Relaxed structures from a DFT study of the aqueous equilibrium [Cu(H2O)6]²⁺ + C4H2O4²⁻ ⇌ [Cu(C4H2O4)(H2O)3] + 3 H2O; ligand, in any protonation state: maleate

They can include metastable forms and fragments. Learned potentials proposed many of the starting structures.

A dissolved species (4 C, 1 Cu, 10 H and 8 O atoms, doublet), relaxed in B3LYP-D4 in a continuum of water:
23
pbc="F F F"
Cu 0.956 -0.636 0.969
O -2.009 2.873 0.658
C -1.486 2.198 -0.255
O -0.251 2.221 -0.565
C -2.422 1.339 -1.071
C -2.521 -0.001 -1.035
C -1.615 -0.874 -0.247
O -0.961 -0.326 0.717
O -1.498 -2.082 -0.569
H -3.104 1.902 -1.719
H -3.251 -0.514 -1.665
O 1.08 1.29 1.538
O 1.307 0.064 -1.222
O 0.708 -2.599 0.701
O 2.854 -0.948 1.559
H 0.632 1.819 0.815
H 1.985 1.636 1.608
H 0.683 0.832 -1.217
H 0.943 -0.56 -1.869
H -0.153 -2.627 0.174
H 1.395 -3.009 0.149
H 3.251 -1.764 1.21
H 3.477 -0.235 1.333

A dissolved species (4 C, 1 Cu, 12 H and 9 O atoms, doublet), relaxed in B3LYP-D4 in a continuum of water:
26
pbc="F F F"
Cu 0.421 -0.823 -0.708
O -0.783 2.877 -0.416
C -0.503 2.574 0.776
O 0.664 2.51 1.253
C -1.633 2.282 1.738
C -2.08 1.049 2.034
C -1.5 -0.166 1.396
O -1.091 -0.01 0.19
O -1.419 -1.242 2.036
H -2.045 3.151 2.263
H -2.83 0.894 2.814
O 2.045 -1.582 -1.668
O 1.97 0.146 0.776
O -0.917 -1.835 -2.363
O 0.472 0.894 -1.855
O 0.248 -2.519 0.423
H -0.375 -2.222 1.151
H -0.885 -1.353 -3.205
H 1.547 1.009 1
H 1.986 -1.524 -2.636
H 1.375 1.178 -2.067
H 1.987 -0.348 1.61
H 0.05 1.661 -1.383
H 2.856 -1.102 -1.426
H -0.642 -2.737 -2.588
H 1.082 -2.762 0.857

A dissolved species (4 C, 1 Cu, 8 H and 7 O atoms, doublet), relaxed in B3LYP-D4 in a continuum of water:
20
pbc="F F F"
Cu 0.988 0.421 -0.099
O 0.111 1.074 1.497
C -1.104 0.888 1.88
O -1.529 1.321 2.965
C -2.064 0.104 1.033
C -2.269 0.168 -0.294
C -1.593 1.038 -1.314
O -0.316 1.195 -1.303
O -2.317 1.571 -2.174
H -2.75 -0.512 1.623
H -3.11 -0.398 -0.706
O 0.474 -1.806 -0.04
O 2.655 0.126 1.049
O 2.216 0.197 -1.716
H -0.474 -1.953 -0.188
H 0.917 -2.303 -0.746
H 2.425 -0.046 1.978
H 3.219 -0.617 0.778
H 1.709 0.101 -2.54
H 2.812 -0.57 -1.683

A dissolved species (4 C, 1 Cu, 6 H and 6 O atoms, doublet), relaxed in B3LYP-D4 in a continuum of water:
17
pbc="F F F"
Cu -0.797 0.165 -0.641
O -1.055 0.264 1.259
C -0.115 0.246 2.145
O -0.348 0.377 3.356
C 1.316 0.092 1.718
C 1.835 -0.783 0.841
C 1.126 -1.846 0.052
O 1.641 -2.973 0.006
O 0.031 -1.566 -0.573
H 2.009 0.711 2.297
H 2.925 -0.833 0.75
O -0.675 0.101 -2.643
O -1.621 1.985 -0.81
H -1.429 0.455 -3.145
H -0.514 -0.795 -2.987
H -2.177 2.154 -1.59
H -2.149 2.245 -0.036

A dissolved species with 12 outer waters (4 C, 1 Cu, 32 H and 19 O atoms, doublet), relaxed in B3LYP-D4 in a continuum of water:
56
pbc="F F F"
Cu 0.3 -0.855 0.473
O -0.688 -0.188 2.018
C -1.934 -0.266 2.307
O -2.365 0.041 3.438
C -2.94 -0.751 1.308
C -3.007 -0.536 -0.017
C -2.084 0.243 -0.895
O -0.822 0.213 -0.731
O -2.608 0.913 -1.823
H -3.782 -1.27 1.775
H -3.898 -0.89 -0.542
O -0.641 -2.903 0.237
O 1.675 -1.614 1.729
O 1.588 -0.946 -1.06
H 0.064 -3.567 0.214
H -1.084 -2.964 -0.649
H 1.799 -1.111 2.579
H 2.565 -1.705 1.307
H 1.202 -1.24 -1.927
H 2.432 -1.417 -0.882
O 2.555 2.415 0.264
H 2.001 2.24 1.062
H 1.931 2.375 -0.499
O -1.698 3.614 -1.867
H -1.932 4.017 -2.717
H -2.075 2.71 -1.906
O -0.395 -0.11 5.357
H -1.102 0.009 4.674
H -0.443 0.685 5.91
O 1.972 -0.233 4.03
H 1.137 -0.222 4.571
H 2.684 -0.493 4.633
O -0.757 0.875 -3.984
H -1.484 0.91 -3.324
H -0.076 1.443 -3.576
O 0.308 -1.536 -3.353
H 0.774 -1.915 -4.114
H -0.064 -0.664 -3.662
O 3.871 -1.713 0.157
H 4.586 -2.362 0.076
H 4.293 -0.809 0.161
O 4.735 0.825 0.11
H 3.924 1.401 0.173
H 5.298 1.096 0.85
O -1.786 -2.879 -2.214
H -1.92 -3.742 -2.634
H -1.051 -2.453 -2.719
O -5.335 1.194 -2.165
H -5.414 1.76 -2.947
H -4.365 1.079 -2.038
O 0.752 2.212 -1.846
H 0.063 2.912 -1.86
H 0.259 1.446 -1.475
O 1.061 1.963 2.55
H 0.306 1.373 2.349
H 1.615 1.386 3.115

A dissolved species with 12 outer waters (4 C, 1 Cu, 36 H and 21 O atoms, doublet), relaxed in B3LYP-D4 in a continuum of water:
62
pbc="F F F"
Cu 0.488 -0.471 -0.015
O -1.371 3 -0.357
C -1.17 2.945 0.888
O -0.065 3.201 1.447
C -2.324 2.592 1.798
C -2.56 1.356 2.268
C -1.693 0.206 1.886
O -1.053 0.361 0.796
O -1.61 -0.807 2.628
H -2.953 3.431 2.113
H -3.36 1.166 2.986
O 2.1 -1.219 -0.957
O 1.885 1.194 1.198
O -0.944 -1.922 -1.188
O 0.267 1.013 -1.448
O 0.664 -1.784 1.568
H -0.207 -1.65 2.031
H -0.965 -1.562 -2.104
H 1.262 1.943 1.318
H 1.977 -1.235 -1.946
H 1.105 1.336 -1.882
H 2.014 0.771 2.075
H -0.23 1.792 -1.102
H 2.879 -0.624 -0.804
H -0.672 -2.869 -1.265
H 1.323 -1.415 2.213
O -3.197 0.885 -4.067
H -3.324 1.142 -3.115
H -3.981 0.361 -4.293
O -0.024 0.215 4.828
H -0.017 1.176 4.594
H -0.676 -0.183 4.218
O 2.144 -0.456 3.389
H 1.418 -0.247 4.038
H 2.918 -0.729 3.903
O 1.801 -1.064 -3.635
H 2.129 -1.748 -4.237
H 0.842 -0.953 -3.829
O 3.889 0.75 -0.497
H 4.779 0.712 -0.117
H 3.278 1.069 0.217
O -0.111 -4.532 -1.269
H 0.737 -4.377 -0.781
H 0.155 -4.83 -2.152
O 2.086 -3.787 0.205
H 2.32 -3.001 -0.331
H 1.543 -3.371 0.905
O 0.138 2.875 4.145
H 1.022 3.203 4.37
H 0.06 3.002 3.164
O 2.534 1.549 -2.783
H 3.179 1.358 -2.069
H 2.44 0.696 -3.255
O -3.476 -1.141 -0.441
H -2.585 -1.497 -0.675
H -4.099 -1.648 -0.983
O -0.851 -0.422 -3.494
H -1.701 -0.051 -3.832
H -0.547 0.231 -2.823
O -3.459 1.482 -1.423
H -3.428 0.588 -1.011
H -2.723 1.996 -1.017
